Relaxed structures: P4/mmm BaNb4O6(001) on P4/mmm MnPt(001)

1 cell of BaNb4O6(001) on 1 of MnPt(001), with [010] along [110]; the film is strained by −4.4% and −4.4% in the plane and +3.2% along its normal. The learned potential PET-MAD placed the film on the substrate, for up to three pairs of terminations. DFT then relaxed up to 6 Å on each side of the interface, with the rest of the substrate held and the rest of the film rigid, and the same atoms of each slab alone.

The interface (2 Ba, 8 Mn, 8 Nb, 12 O and 8 Pt atoms), relaxed in r2SCAN+rVV10:
38
Lattice="3.9959 0 0 0 3.9959 0 0 0 43.2" pbc="T T F"
Pt 1.998 0 6.83
Pt 0 1.998 6.83
Mn 0 0 8.654
Mn 1.998 1.998 8.654
Pt 1.998 0 10.478
Pt 0 1.998 10.478
Mn 0 0 12.303
Mn 1.998 1.998 12.303
Pt 1.998 0 14.127
Pt 0 1.998 14.127
Mn 1.998 1.997 15.922
Mn 0.001 3.996 15.922
Pt 0.001 1.997 17.759
Pt 1.999 3.995 17.752
Mn 1.999 1.996 19.5
Mn 0.001 3.994 19.5
Nb 0.002 1.996 21.605
O 2 1.995 21.642
O 0.002 3.994 21.641
O 2.001 3.993 23.679
Nb 2 1.995 23.798
Nb 0.003 3.993 23.798
Nb 0.002 1.995 25.847
O 2 1.995 25.921
O 0.002 3.993 25.921
O 0.003 1.996 28.011
Ba 2 3.993 28.013
O 2 1.995 30.093
O 0.002 3.993 30.094
Nb 0.002 1.995 30.155
Nb 2.003 1.994 32.235
Nb 0.003 3.989 32.234
O 2 3.991 32.27
Nb 0.003 1.996 34.342
O 2.002 1.994 34.403
O 0.001 3.993 34.403
O 0.001 1.998 36.447
Ba 2.005 3.995 36.402

The strained slab of P4/mmm BaNb4O6(001) alone (2 Ba, 8 Nb and 12 O atoms), relaxed in r2SCAN+rVV10:
22
Lattice="3.9959 0 0 0 3.9959 0 0 0 28" pbc="T T F"
O 1.999 1.995 6.598
O 0.001 3.994 6.598
Nb 0.002 1.996 6.669
Nb 1.999 1.995 8.689
Nb 0.001 3.993 8.689
O 1.999 3.994 8.79
Nb 0.001 1.996 10.816
O 1.999 1.996 10.858
O 0.001 3.994 10.858
O 0.001 1.996 12.959
Ba 1.999 3.993 12.961
O 1.999 1.996 15.041
O 0.001 3.994 15.041
Nb 0.001 1.996 15.103
Nb 2.002 1.994 17.183
Nb 0.001 3.989 17.182
O 1.999 3.992 17.218
Nb 0.002 1.997 19.289
O 2 1.994 19.351
O 0 3.993 19.351
Ba 2.003 3.995 21.35
O 0 1.998 21.395
